Relaxed structures from a DFT study of the reaction Ru(tmm)(CO)3* → Ru(CH2C(CH)CH2)(CO)3* + H* on Ru(0001) precovered with 10.1 H per nm²

They can include metastable forms and reference structures, such as a clean host or a free molecule. Learned potentials proposed many of the starting structures, and made any amorphous part.

A slab (H16Ru100), relaxed in rev-vdW-DF2 with the first 50 atoms held:
116
Lattice="13.5531 0 0 -6.7765 11.7373 0 0 0 25" pbc="T T F"
Ru 0 1.565 6
Ru 2.711 1.565 6
Ru 5.421 1.565 6
Ru 8.132 1.565 6
Ru 10.842 1.565 6
Ru -1.355 3.912 6
Ru 1.355 3.912 6
Ru 4.066 3.912 6
Ru 6.777 3.912 6
Ru 9.487 3.912 6
Ru -2.711 6.26 6
Ru 0 6.26 6
Ru 2.711 6.26 6
Ru 5.421 6.26 6
Ru 8.132 6.26 6
Ru -4.066 8.607 6
Ru -1.355 8.607 6
Ru 1.355 8.607 6
Ru 4.066 8.607 6
Ru 6.776 8.607 6
Ru -5.421 10.955 6
Ru -2.711 10.955 6
Ru 0 10.955 6
Ru 2.711 10.955 6
Ru 5.421 10.955 6
Ru 1.355 0.782 8.138
Ru 4.066 0.782 8.138
Ru 6.777 0.782 8.138
Ru 9.487 0.782 8.138
Ru 12.198 0.782 8.138
Ru 0 3.13 8.138
Ru 2.711 3.13 8.138
Ru 5.421 3.13 8.138
Ru 8.132 3.13 8.138
Ru 10.843 3.13 8.138
Ru -1.355 5.477 8.138
Ru 1.355 5.477 8.138
Ru 4.066 5.477 8.138
Ru 6.777 5.477 8.138
Ru 9.487 5.477 8.138
Ru -2.711 7.825 8.138
Ru 0 7.825 8.138
Ru 2.711 7.825 8.138
Ru 5.421 7.825 8.138
Ru 8.132 7.825 8.138
Ru -4.066 10.172 8.138
Ru -1.355 10.172 8.138
Ru 1.355 10.172 8.138
Ru 4.066 10.172 8.138
Ru 6.777 10.172 8.138
Ru 0.003 1.565 10.264
Ru 2.716 1.565 10.271
Ru 5.427 1.568 10.261
Ru 8.127 1.568 10.262
Ru 10.842 1.561 10.263
Ru -1.353 3.913 10.268
Ru 1.36 3.908 10.263
Ru 4.074 3.913 10.26
Ru 6.777 3.905 10.261
Ru 9.486 3.912 10.257
Ru -2.71 6.261 10.27
Ru 0.003 6.259 10.271
Ru 2.715 6.258 10.258
Ru 5.424 6.255 10.266
Ru 8.129 6.259 10.263
Ru -4.064 8.606 10.266
Ru -1.354 8.606 10.27
Ru 1.359 8.606 10.271
Ru 4.068 8.607 10.257
Ru 6.774 8.607 10.268
Ru -5.421 10.955 10.265
Ru -2.712 10.956 10.262
Ru 0.001 10.955 10.26
Ru 2.711 10.957 10.263
Ru 5.424 10.955 10.259
Ru 4.101 0.798 12.345
Ru 6.778 0.789 12.323
Ru 9.452 0.803 12.345
Ru 2.749 3.147 12.345
Ru 5.418 3.128 12.325
Ru 8.129 3.125 12.322
Ru 6.765 5.447 12.343
Ru 4.063 5.468 12.324
Ru 1.376 0.794 12.396
Ru 12.178 0.794 12.39
Ru 0.02 3.144 12.391
Ru 10.812 3.125 12.361
Ru 9.467 5.449 12.361
Ru -1.354 5.478 12.392
Ru 1.392 5.472 12.364
Ru -2.703 7.819 12.393
Ru 0.003 7.825 12.393
Ru 2.731 7.792 12.364
Ru 5.403 7.793 12.368
Ru 8.13 7.804 12.391
Ru -4.046 10.182 12.39
Ru -1.34 10.203 12.361
Ru 1.343 10.201 12.364
Ru 4.047 10.163 12.389
Ru 6.779 10.171 12.388
H 2.733 0.017 13.425
H 10.815 0.007 13.412
H 13.547 0.006 13.415
H 12.176 2.34 13.415
H 1.381 2.359 13.423
H 0.021 4.687 13.427
H 10.792 4.661 13.428
H -1.354 7.042 13.443
H 1.402 7.022 13.431
H 6.75 7.002 13.42
H 9.463 7.025 13.422
H -2.708 9.415 13.422
H 0.004 9.446 13.431
H 2.725 9.401 13.415
H 5.399 9.38 13.411
H 8.13 9.387 13.416
